Relaxed structures from a DFT study of Zn on Cu's site at the 1/2⟨110⟩ edge dislocation in Cu (Fm-3m)

They can include metastable forms and reference structures, such as a clean host or a free molecule. Learned potentials proposed many of the starting structures, and made any amorphous part.

The defect in the perfect supercell (Cu287Zn), relaxed in PBEsol with the first 48 atoms held:
288
Lattice="20.1574 0 0 10.0787 18.5157 0 0 0 8.7284" pbc="T T T"
Cu 5.039 6.172 0
Cu 7.559 6.172 0
Cu 10.079 6.172 0
Cu 12.598 6.172 0
Cu 8.819 2.057 0.727
Cu 16.378 8.229 0.727
Cu 18.898 8.229 0.727
Cu 21.417 8.229 0.727
Cu 18.898 14.401 0.727
Cu 7.559 4.115 1.455
Cu 10.079 4.115 1.455
Cu 17.638 10.287 1.455
Cu 20.157 10.287 1.455
Cu 8.819 0 2.182
Cu 6.299 6.172 2.182
Cu 8.819 6.172 2.182
Cu 11.339 6.172 2.182
Cu 18.898 12.344 2.182
Cu 15.118 8.229 2.91
Cu 17.638 8.229 2.91
Cu 20.157 8.229 2.91
Cu 22.677 8.229 2.91
Cu 8.819 4.115 3.637
Cu 18.898 10.287 3.637
Cu 5.039 6.172 4.364
Cu 7.559 6.172 4.364
Cu 10.079 6.172 4.364
Cu 12.598 6.172 4.364
Cu 8.819 2.057 5.092
Cu 16.378 8.229 5.092
Cu 18.898 8.229 5.092
Cu 21.417 8.229 5.092
Cu 18.898 14.401 5.092
Cu 7.559 4.115 5.819
Cu 10.079 4.115 5.819
Cu 17.638 10.287 5.819
Cu 20.157 10.287 5.819
Cu 8.819 0 6.546
Cu 6.299 6.172 6.546
Cu 8.819 6.172 6.546
Cu 11.339 6.172 6.546
Cu 18.898 12.344 6.546
Cu 15.118 8.229 7.274
Cu 17.638 8.229 7.274
Cu 20.157 8.229 7.274
Cu 22.677 8.229 7.274
Cu 8.819 4.115 8.001
Cu 18.898 10.287 8.001
Cu 0.008 0.013 0.004
Cu 2.525 0.002 0.002
Cu 5.042 0.001 0.001
Cu 7.56 0 0
Cu 10.078 0 0
Cu 12.595 0.001 0.001
Cu 15.113 0.002 0.003
Cu 17.629 0.013 0.004
Cu 15.117 6.173 0
Cu 17.637 6.173 0
Cu 20.157 6.173 0
Cu 22.677 6.172 0
Cu 7.559 12.338 0.003
Cu 10.079 12.338 0.003
Cu 12.599 12.343 0.001
Cu 15.119 12.343 0
Cu 17.638 12.344 0
Cu 20.157 12.344 0
Cu 22.677 12.343 0
Cu 25.196 12.342 0.001
Cu 1.263 2.062 0.729
Cu 3.781 2.058 0.728
Cu 6.3 2.058 0.728
Cu 11.337 2.058 0.729
Cu 13.856 2.059 0.729
Cu 16.374 2.063 0.729
Cu 18.897 2.062 0.727
Cu 6.299 8.228 0.728
Cu 8.819 8.228 0.729
Cu 11.339 8.229 0.728
Cu 13.858 8.229 0.728
Cu 23.937 8.229 0.728
Cu 8.819 14.387 0.74
Cu 11.341 14.399 0.731
Cu 13.86 14.401 0.728
Cu 16.379 14.401 0.727
Cu 21.416 14.401 0.727
Cu 23.935 14.401 0.728
Cu 26.453 14.399 0.731
Cu 2.521 4.116 1.456
Cu 5.04 4.115 1.455
Cu 12.598 4.115 1.455
Cu 15.117 4.117 1.456
Cu 17.637 4.117 1.454
Cu 20.157 4.117 1.454
Cu 7.559 10.284 1.457
Cu 10.079 10.284 1.457
Cu 12.598 10.286 1.456
Cu 15.118 10.286 1.455
Cu 22.677 10.286 1.455
Cu 25.197 10.286 1.456
Cu 10.087 16.458 1.469
Cu 12.604 16.459 1.456
Cu 15.121 16.459 1.456
Cu 17.639 16.459 1.455
Cu 20.157 16.458 1.455
Cu 22.674 16.459 1.456
Cu 25.191 16.459 1.457
Cu 27.707 16.458 1.468
Cu 1.264 0.002 2.183
Cu 3.783 0.001 2.184
Cu 6.301 0.001 2.183
Cu 11.337 0.001 2.184
Cu 13.854 0.001 2.184
Cu 16.373 0.002 2.184
Cu 18.897 0.002 2.182
Cu 3.78 6.173 2.182
Cu 13.858 6.173 2.182
Cu 16.378 6.173 2.182
Cu 18.897 6.173 2.182
Cu 21.417 6.173 2.182
Cu 8.819 12.338 2.189
Cu 11.338 12.343 2.185
Cu 13.859 12.344 2.182
Cu 16.378 12.344 2.182
Cu 21.417 12.344 2.182
Cu 23.936 12.344 2.182
Cu 26.457 12.343 2.185
Cu 2.521 2.058 2.91
Cu 5.041 2.058 2.911
Cu 7.56 2.058 2.91
Cu 10.078 2.058 2.91
Cu 12.597 2.058 2.911
Cu 15.116 2.058 2.911
Cu 17.637 2.059 2.908
Cu 20.158 2.058 2.908
Cu 5.039 8.229 2.91
Cu 7.559 8.228 2.91
Cu 10.079 8.229 2.91
Cu 12.598 8.229 2.91
Cu 10.08 14.399 2.916
Cu 12.601 14.4 2.91
Cu 15.12 14.401 2.909
Cu 17.639 14.401 2.909
Cu 20.157 14.401 2.909
Cu 22.676 14.401 2.909
Cu 25.195 14.401 2.911
Cu 27.715 14.399 2.916
Cu 3.78 4.115 3.638
Cu 6.3 4.115 3.637
Cu 11.338 4.115 3.638
Cu 13.858 4.115 3.638
Cu 16.378 4.115 3.637
Cu 18.897 4.116 3.635
Cu 21.418 4.115 3.637
Cu 6.299 10.286 3.638
Cu 8.819 10.284 3.64
Cu 11.339 10.286 3.638
Cu 13.859 10.286 3.637
Cu 16.379 10.286 3.637
Cu 21.417 10.286 3.637
Cu 23.936 10.286 3.637
Cu 11.346 16.458 3.639
Cu 13.862 16.458 3.638
Cu 16.38 16.459 3.637
Cu 18.898 16.459 3.637
Cu 21.416 16.458 3.638
Cu 23.933 16.458 3.638
Cu 26.45 16.458 3.639
Cu 28.976 16.458 3.639
Cu 0.001 0.001 4.361
Cu 2.522 0 4.365
Cu 5.041 0 4.366
Cu 7.559 0 4.364
Cu 10.078 0 4.365
Cu 12.597 0 4.366
Cu 15.116 0 4.366
Cu 17.637 0.001 4.361
Cu 15.118 6.172 4.364
Cu 17.638 6.172 4.364
Cu 20.157 6.172 4.364
Cu 22.677 6.172 4.364
Cu 7.559 12.342 4.368
Cu 10.08 12.342 4.368
Cu 12.6 12.343 4.364
Cu 15.12 12.343 4.363
Cu 17.638 12.344 4.364
Cu 20.157 12.344 4.364
Cu 22.676 12.343 4.364
Cu 25.195 12.343 4.365
Cu 1.26 2.058 5.091
Cu 3.78 2.057 5.093
Cu 6.3 2.058 5.092
Cu 11.338 2.058 5.093
Cu 13.858 2.058 5.093
Cu 16.378 2.058 5.091
Cu 18.897 2.062 5.087
Cu 6.299 8.228 5.092
Cu 8.819 8.228 5.093
Cu 11.339 8.228 5.092
Cu 13.859 8.228 5.092
Cu 23.936 8.228 5.092
Cu 8.819 14.398 5.096
Cu 11.343 14.398 5.093
Cu 13.862 14.399 5.091
Cu 16.38 14.401 5.091
Cu 21.416 14.4 5.091
Cu 23.933 14.4 5.091
Cu 26.452 14.399 5.093
Cu 2.52 4.114 5.819
Cu 5.04 4.115 5.819
Cu 12.598 4.115 5.82
Cu 15.118 4.114 5.819
Cu 17.638 4.116 5.818
Cu 20.157 4.116 5.818
Cu 7.559 10.284 5.821
Cu 10.079 10.284 5.821
Cu 12.6 10.284 5.819
Cu 15.119 10.286 5.819
Cu 22.676 10.286 5.819
Cu 25.196 10.284 5.819
Cu 10.088 16.458 5.809
Cu 12.605 16.457 5.82
Cu 15.121 16.458 5.819
Cu 17.639 16.458 5.819
Cu 20.157 16.458 5.819
Cu 22.674 16.458 5.819
Cu 25.191 16.457 5.82
Cu 27.708 16.458 5.809
Cu 1.263 0.001 6.546
Cu 3.782 0 6.547
Cu 6.301 0 6.547
Cu 11.337 0 6.547
Cu 13.856 0 6.548
Cu 16.375 0.002 6.546
Cu 18.898 0.013 6.538
Cu 3.779 6.171 6.546
Cu 13.858 6.172 6.546
Cu 16.378 6.172 6.546
Cu 18.898 6.173 6.546
Cu 21.417 6.172 6.546
Cu 8.819 12.338 6.55
Cu 11.343 12.338 6.547
Cu 13.86 12.342 6.546
Cu 16.379 12.343 6.546
Cu 21.417 12.343 6.546
Cu 23.935 12.342 6.546
Cu 26.453 12.338 6.547
Cu 2.521 2.058 7.274
Cu 5.04 2.058 7.274
Cu 7.56 2.058 7.274
Cu 10.079 2.058 7.274
Cu 12.598 2.058 7.275
Cu 15.117 2.058 7.275
Cu 17.637 2.062 7.273
Cu 20.158 2.062 7.273
Cu 5.039 8.228 7.274
Cu 7.559 8.227 7.274
Cu 10.079 8.228 7.275
Cu 12.599 8.228 7.274
Cu 10.088 14.387 7.273
Cu 12.604 14.399 7.274
Cu 15.121 14.4 7.274
Cu 17.639 14.401 7.274
Cu 20.157 14.401 7.274
Cu 22.675 14.4 7.274
Cu 25.192 14.399 7.274
Cu 27.708 14.387 7.273
Cu 3.78 4.115 8.002
Cu 6.3 4.115 8.001
Cu 11.338 4.115 8.001
Cu 13.858 4.115 8.002
Cu 16.377 4.117 8.001
Cu 18.898 4.118 8
Cu 21.418 4.117 8.001
Cu 6.299 10.284 8.002
Cu 8.819 10.282 8.003
Cu 11.339 10.284 8.002
Cu 13.859 10.286 8.001
Cu 16.378 10.286 8.001
Cu 21.417 10.286 8.001
Cu 23.936 10.286 8.001
Cu 11.355 16.458 8.003
Cu 13.866 16.458 8.002
Cu 16.381 16.459 8.002
Cu 18.898 16.459 8.001
Cu 21.415 16.458 8.001
Cu 23.929 16.458 8.002
Cu 26.44 16.458 8.003
Zn 28.976 16.458 8.003
